Relaxed structures from a DFT study of self-trapped holes (a peroxide at charge +2) in amorphous InGaZnO4 of low density (5.53 g/cm³)

They can include metastable forms and reference structures, such as a clean host or a free molecule. Learned potentials proposed many of the starting structures, and made any amorphous part.

A periodic cell (24 Ga, 24 In, 96 O and 24 Zn atoms), relaxed in HSE06:
168
Lattice="13.0894 0 0 0 13.0894 0 0 0 13.0894" pbc="T T T"
Ga 9.44 2.459 0.081
O 6.113 4.636 0.148
In 1.273 0.53 0.242
O 9.428 4.28 0.24
O 8.025 9.287 0.207
O 7.652 1.938 0.261
O 10.067 6.776 0.265
In 12.881 10.434 0.423
In 9.623 10.693 0.371
O 11.427 12.013 0.483
O 1.196 2.771 0.575
Zn 11.816 7.493 0.648
Zn 7.231 13.087 0.553
Ga 4.317 0.62 0.679
In 2.329 6.52 0.741
O 5.245 7.694 0.745
O 4.432 2.538 0.808
Ga 6.261 2.938 0.974
O 0.224 6.032 1.073
O 11.188 9.387 1.413
Ga 5.644 5.935 1.45
O 2.37 8.38 1.474
Zn 7.044 8.374 1.51
O 10.377 1.836 1.561
O 8.395 11.905 1.578
Zn 2.539 11.159 1.695
O 2.936 13.07 1.775
O 3.867 5.489 1.945
In 9.275 5.707 1.92
O 5.843 0.684 1.953
O 7.34 6.496 2.04
O 0.237 0.721 2.116
Zn 4.17 8.643 2.197
O 0.741 10.602 2.249
In 11.317 0.093 2.274
Ga 0.778 2.489 2.35
Zn 3.946 3.644 2.708
O 6.069 3.627 2.701
O 12.528 3.647 2.856
O 6.42 9.689 2.874
O 11.032 6.824 3.003
Ga 7.699 11.032 3.009
Ga 10.772 2.912 3.05
In 12.864 5.701 3.126
Zn 1.567 8.79 3.205
O 3.228 10.103 3.24
O 2.31 2.561 3.396
O 9.654 4.272 3.383
In 11.137 9.564 3.463
O 11.595 11.636 3.644
Ga 5.707 0.269 3.677
O 4.743 7.537 3.706
O 9.113 10.119 3.708
Zn 2.628 0.596 3.76
O 1.458 6.794 3.808
Ga 0.296 11.373 3.855
O 11.148 1.382 4.024
Zn 3.372 6.283 4.185
O 7.19 12.362 4.202
Ga 6.638 3.147 4.356
Ga 5.949 8.669 4.431
O 4.226 12.717 4.49
O 0.241 9.618 4.587
O 3.917 4.426 4.709
O 1.538 12.301 4.747
O 8.266 2.325 4.823
O 5.703 1.667 4.947
Ga 10.779 6.724 4.881
O 7.54 7.97 4.995
O 12.292 5.731 5.249
O 10.586 8.539 5.227
In 3.516 10.863 5.167
Ga 8.838 9.218 5.287
Zn 2.442 3.276 5.447
O 6.736 4.508 5.582
O 9.368 5.948 5.649
In 8.026 0.464 5.692
O 5.292 9.853 5.66
In 9.076 3.948 5.814
Zn 1.027 6.47 5.804
Ga 11.269 1.323 5.855
O 2.679 1.501 6.081
O 10.909 3.115 6.233
Ga 4.982 4.984 6.174
O 2.91 6.476 6.332
Ga 0.734 9.638 6.415
O 9.871 0.324 6.523
In 7.561 6.522 6.546
In 4.529 0.73 6.553
O 1.208 4.345 6.578
O 2.575 9.577 6.584
O 5.544 6.659 6.691
O 8.3 10.21 6.676
O 12.784 1.119 6.834
In 1.394 13.018 6.831
O 0.236 7.951 6.866
Zn 6.487 10.829 6.851
O 6.54 12.91 7.021
Zn 3.99 7.846 7.117
O 3.319 12.095 7.06
In 12.359 4.179 7.152
O 0.069 11.173 7.222
O 4.246 4.073 7.574
O 8.557 4.525 7.821
Zn 2.593 5.089 7.803
O 8.635 7.461 8.034
O 11.726 5.881 8.301
Ga 12.27 7.678 8.258
Zn 9.042 9.351 8.277
Zn 9.614 0.309 8.471
In 3.385 10.544 8.528
O 5.516 10.815 8.505
O 11.121 9.089 8.645
O 4.93 1.301 8.664
In 11.657 11.224 8.678
O 9.52 11.371 8.828
Ga 6.536 0.37 8.866
Zn 12.847 1.334 8.881
O 8.074 1.401 8.86
In 9.668 5.944 8.931
O 4.284 8.524 8.878
O 1.462 0.349 9.058
O 12.226 3.147 9.096
Zn 4.924 3.382 9.223
Zn 8.104 3.311 9.296
O 11.333 0.179 9.371
O 1.958 5.575 9.536
Ga 5.79 9.339 9.555
O 1.747 10.097 9.743
O 13.063 7.6 9.936
O 7.613 9.294 9.957
In 3.209 1.073 10.075
Zn 0.092 5.615 10.081
O 6.505 3.836 10.22
O 3.576 12.089 10.313
O 9.685 4.341 10.41
O 6.641 12.366 10.351
O 3.484 3.064 10.496
In 8.416 11.24 10.557
Ga 11.266 3.35 10.661
O 10.165 7.063 10.704
O 12.274 10.983 10.696
In 1.233 11.834 10.743
Zn 1.458 8.566 10.848
In 11.537 8.84 10.826
Ga 3.073 5.813 10.945
O 4.87 6.218 11.071
O 5.193 9.798 11.287
Ga 5.108 11.676 11.267
O 12.292 4.656 11.492
Ga 6.322 5.156 11.455
O 9.85 9.795 11.511
In 11.223 12.99 11.545
O 0.161 0.423 11.583
O 7.829 6.21 11.566
In 8.471 8.176 11.622
O 10.578 2.001 11.741
O 2.69 7.489 11.813
Ga 9.613 5.563 11.955
Zn 4.578 8.088 12.022
O 9.225 12.398 12.032
O 3.048 0.98 12.273
O 2.364 4.914 12.433
O 12.87 8.651 12.446
Zn 3.131 3.054 12.467
Zn 0.408 4.383 12.939
O 1.539 11.443 12.879
O 5.441 12.513 12.851

A periodic cell (24 Ga, 24 In, 96 O and 24 Zn atoms), relaxed in r2SCAN:
168
Lattice="13.0894 0 0 0 13.0894 0 0 0 13.0894" pbc="T T T"
In 1.26 0.507 0.13
Ga 9.452 2.473 0.071
O 6.247 4.479 0.122
O 9.566 4.301 0.184
O 9.717 6.892 0.177
O 7.883 9.362 0.203
O 7.705 1.928 0.278
O 5.61 7.477 0.348
In 12.732 10.439 0.396
In 9.477 10.71 0.358
O 11.374 12.087 0.435
Zn 7.331 13.079 0.418
O 1.223 2.713 0.463
Ga 4.309 0.607 0.612
O 4.371 2.545 0.782
In 2.404 6.786 0.754
O 0.415 6.02 0.879
Zn 11.312 7.722 0.867
O 3.169 8.947 1.032
Ga 6.248 2.796 1.064
Ga 5.745 5.882 1.268
Zn 2.536 10.882 1.405
O 10.455 1.915 1.523
O 10.93 9.597 1.525
Zn 6.987 8.364 1.554
O 8.426 12.024 1.627
O 2.953 12.866 1.617
O 3.955 5.546 1.833
O 5.837 0.811 1.9
In 9.189 5.662 1.864
O 0.281 0.707 2.051
O 7.311 6.464 2.137
In 11.319 0.15 2.236
O 0.698 10.459 2.206
Ga 0.825 2.492 2.253
Zn 4.48 9.193 2.518
Zn 3.931 3.63 2.578
O 6.288 9.875 2.614
O 6.016 3.628 2.737
O 10.995 6.782 2.723
O 12.633 3.706 2.781
In 12.996 5.822 2.84
Ga 10.901 2.986 2.985
O 1.73 7.02 3.046
Ga 7.544 11.147 2.988
O 2.358 2.495 3.318
Zn 1.583 8.896 3.327
O 9.716 4.282 3.384
O 3.028 10.207 3.402
Zn 2.596 0.468 3.476
In 10.975 9.868 3.55
Ga 5.677 0.456 3.657
Zn 3.44 6.259 3.689
O 4.679 7.684 3.737
O 11.686 11.79 3.684
O 8.922 10.24 3.793
Ga 0.391 11.378 3.808
O 11.177 1.454 3.988
O 7.15 12.549 4.164
O 4.189 12.846 4.428
Ga 6.507 3.355 4.484
O 3.755 4.544 4.604
Ga 10.877 6.818 4.661
O 0.271 9.693 4.672
O 1.491 12.461 4.72
O 8.132 2.512 4.945
O 12.562 6.089 4.851
O 5.62 1.811 4.986
O 7.511 7.818 4.985
Ga 5.732 8.263 5.071
O 10.526 8.585 5.103
In 3.59 10.967 5.218
Zn 2.44 3.272 5.348
Ga 8.707 9.153 5.254
O 5.41 9.996 5.541
In 9.302 4.04 5.635
O 6.445 4.833 5.554
O 9.57 6.046 5.627
In 7.973 0.59 5.729
Ga 11.274 1.316 5.814
Zn 1.02 6.309 5.976
Ga 4.652 5.332 6.131
O 10.997 3.127 6.229
O 2.624 1.683 6.339
O 9.881 0.282 6.426
O 2.901 6.403 6.431
In 4.494 0.854 6.55
Ga 0.773 9.653 6.479
O 1.198 4.34 6.608
In 7.587 6.368 6.577
O 5.445 7.074 6.573
O 2.643 9.579 6.638
O 8.274 10.072 6.728
In 1.335 0.035 6.818
O 12.776 1.319 6.867
O 0.353 7.929 6.937
Zn 6.529 10.83 6.896
O 3.314 12.179 7.001
O 6.496 12.868 6.999
O 0.063 11.2 7.23
Zn 3.68 7.897 7.323
In 12.57 3.619 7.413
O 4.304 4.249 7.584
O 8.564 4.536 7.662
Zn 2.555 4.937 7.971
O 8.61 7.35 8.072
O 11.902 5.729 8.326
Ga 12.356 7.574 8.307
Zn 9.049 9.209 8.286
Zn 9.639 0.149 8.38
O 5.451 10.488 8.448
In 3.381 10.698 8.504
O 4.955 1.331 8.633
O 8.16 1.363 8.635
O 11.137 8.95 8.653
In 11.66 11.067 8.714
Ga 6.571 0.446 8.808
O 9.507 11.232 8.82
In 9.796 5.864 8.851
O 1.513 0.207 9.037
Zn 8.178 3.265 9.144
O 3.959 8.387 9.162
O 12.378 2.916 9.34
Zn 4.934 3.669 9.322
O 11.307 0.037 9.361
Zn 12.955 1.108 9.425
O 1.701 10.077 9.543
O 1.954 5.687 9.6
Ga 5.61 9.153 9.694
In 3.256 1.073 9.985
O 0.112 7.639 9.977
O 7.462 9.119 10.029
O 6.65 3.504 10.24
Zn 0.086 5.651 10.174
Zn 2.044 8.298 10.197
O 6.645 12.31 10.185
O 9.729 4.231 10.297
O 3.595 12.079 10.262
O 3.372 3.066 10.387
O 4.92 5.551 10.545
In 8.336 11.053 10.521
O 10.29 6.925 10.663
In 1.216 11.706 10.705
Ga 11.282 3.302 10.757
O 12.253 10.879 10.774
In 11.575 8.706 10.91
Ga 3.191 5.75 10.987
Ga 5.152 11.751 11.206
O 5.109 9.907 11.342
O 0.107 0.418 11.425
Ga 6.421 4.922 11.399
O 7.858 6.072 11.369
O 12.275 4.65 11.538
O 9.794 9.67 11.504
In 11.114 12.908 11.526
O 10.548 1.921 11.745
O 2.864 7.474 11.775
In 8.352 8.067 11.753
Ga 9.643 5.54 11.851
O 9.068 12.331 11.989
O 3.064 0.947 12.193
Zn 3.138 3.047 12.383
O 2.493 4.926 12.483
Zn 4.351 8.625 12.548
O 12.574 8.537 12.738
O 1.409 11.423 12.807
O 5.529 12.626 12.758
Zn 0.567 4.421 12.855

A periodic cell (24 Ga, 24 In, 96 O and 24 Zn atoms, charge +1, net moment 1 μB), relaxed in HSE06:
168
Lattice="13.0894 0 0 0 13.0894 0 0 0 13.0894" pbc="T T T"
Ga 9.429 2.46 0.089
O 6.108 4.636 0.146
In 1.262 0.562 0.23
O 9.421 4.281 0.243
O 8.02 9.274 0.2
O 7.644 1.937 0.259
O 10.082 6.765 0.271
In 12.84 10.47 0.418
In 9.594 10.704 0.359
Zn 7.217 -0.001 0.541
O 11.4 12.034 0.487
O 1.195 2.777 0.578
Zn 11.807 7.516 0.639
Ga 4.309 0.618 0.681
O 4.427 2.535 0.806
In 2.389 6.459 0.798
O 5.269 7.688 0.764
Ga 6.253 2.934 0.97
O 0.292 6.067 1.07
O 2.48 8.487 1.39
O 11.165 9.4 1.389
Ga 5.667 5.92 1.462
Zn 7.123 8.326 1.52
O 10.363 1.846 1.575
O 8.349 11.883 1.57
Zn 2.493 11.196 1.656
O 2.927 13.077 1.785
O 5.836 0.679 1.948
O 3.882 5.482 1.949
In 9.295 5.689 1.924
O 0.233 0.721 2.113
O 7.358 6.469 2.067
Zn 4.381 8.754 2.205
In 11.311 0.111 2.277
O 0.73 10.532 2.258
Ga 0.777 2.492 2.353
Zn 3.947 3.631 2.729
O 6.064 3.628 2.7
O 12.53 3.668 2.834
O 6.368 9.635 2.868
O 11.031 6.83 2.984
Ga 7.652 11.003 2.994
Ga 10.784 2.92 3.057
In 12.873 5.723 3.101
Zn 1.547 8.819 3.234
O 3.206 10.037 3.171
O 2.304 2.571 3.398
O 9.658 4.27 3.411
In 11.096 9.566 3.436
O 11.58 11.628 3.623
Ga 5.699 0.248 3.667
O 1.492 6.879 3.707
O 4.728 7.535 3.7
O 9.061 10.072 3.676
Zn 2.628 0.609 3.801
Ga 0.275 11.361 3.854
O 11.175 1.394 4.032
O 7.174 12.331 4.201
Ga 6.643 3.115 4.345
Zn 3.371 6.31 4.253
Ga 5.952 8.604 4.483
O 4.222 12.659 4.461
O 0.235 9.622 4.608
O 3.903 4.434 4.713
O 1.549 12.256 4.739
O 8.262 2.296 4.827
O 5.666 1.654 4.921
Ga 10.792 6.732 4.869
O 7.552 7.931 5.011
O 12.339 5.771 5.197
O 10.585 8.549 5.207
In 3.497 10.846 5.177
Ga 8.831 9.203 5.285
Zn 2.433 3.275 5.46
O 6.749 4.479 5.571
In 8.045 0.425 5.682
O 9.408 5.949 5.674
O 5.275 9.835 5.65
In 9.085 3.945 5.787
Zn 1 6.502 5.803
Ga 11.279 1.331 5.863
O 2.681 1.469 6.016
O 10.916 3.124 6.246
Ga 5.008 4.952 6.159
O 2.868 6.51 6.312
Ga 0.717 9.651 6.434
O 9.888 0.316 6.52
In 4.531 0.712 6.547
O 1.21 4.344 6.599
In 7.577 6.486 6.577
O 5.541 6.654 6.632
O 2.56 9.577 6.584
O 8.288 10.209 6.661
O 12.799 1.142 6.843
Zn 6.474 10.823 6.844
In 1.388 13.011 6.834
O 0.22 7.965 6.879
O 6.542 12.904 7.011
Zn 3.996 7.828 7.128
O 3.314 12.089 7.061
In 12.378 4.136 7.204
O 0.065 11.186 7.241
O 4.238 4.093 7.571
O 8.54 4.55 7.805
Zn 2.592 5.114 7.808
O 8.631 7.464 8.05
O 11.747 5.873 8.312
Ga 12.274 7.68 8.282
Zn 9.037 9.356 8.268
Zn 9.611 0.32 8.467
In 3.371 10.534 8.54
O 5.498 10.802 8.493
O 4.927 1.305 8.643
O 11.117 9.09 8.654
In 11.644 11.224 8.69
O 9.509 11.375 8.815
Ga 6.537 0.382 8.853
Zn 12.851 1.318 8.907
O 8.072 1.415 8.851
In 9.683 5.946 8.928
O 4.279 8.506 8.882
O 1.465 0.338 9.056
O 12.236 3.131 9.127
Zn 4.917 3.384 9.215
Zn 8.093 3.327 9.283
O 11.323 0.177 9.376
O 1.973 5.624 9.55
Ga 5.784 9.335 9.55
O 1.756 10.078 9.784
O 7.606 9.304 9.946
O 13.062 7.607 9.964
In 3.212 1.065 10.067
Zn 0.098 5.625 10.095
O 6.494 3.863 10.206
O 3.569 12.084 10.31
O 6.629 12.371 10.335
O 9.685 4.346 10.408
O 3.48 3.053 10.48
In 8.407 11.252 10.543
Ga 11.263 3.356 10.68
O 10.163 7.068 10.708
O 12.269 10.982 10.71
In 1.229 11.833 10.745
In 11.53 8.847 10.835
Zn 1.433 8.573 10.926
Ga 3.074 5.842 10.97
O 4.866 6.252 11.092
O 5.191 9.799 11.283
Ga 5.104 11.678 11.261
O 12.294 4.665 11.502
Ga 6.317 5.168 11.455
O 9.841 9.804 11.504
In 11.207 13.002 11.547
O 0.153 0.422 11.575
O 7.824 6.218 11.58
In 8.462 8.185 11.595
O 10.575 2.006 11.755
O 2.685 7.51 11.93
Ga 9.608 5.568 11.957
Zn 4.609 8.099 12.04
O 9.206 12.404 12.028
O 3.043 0.976 12.27
Zn 3.151 3.047 12.449
O 2.384 4.901 12.43
O 12.886 8.669 12.461
O 5.428 12.506 12.85
Zn 0.426 4.386 12.929
O 1.518 11.45 12.896
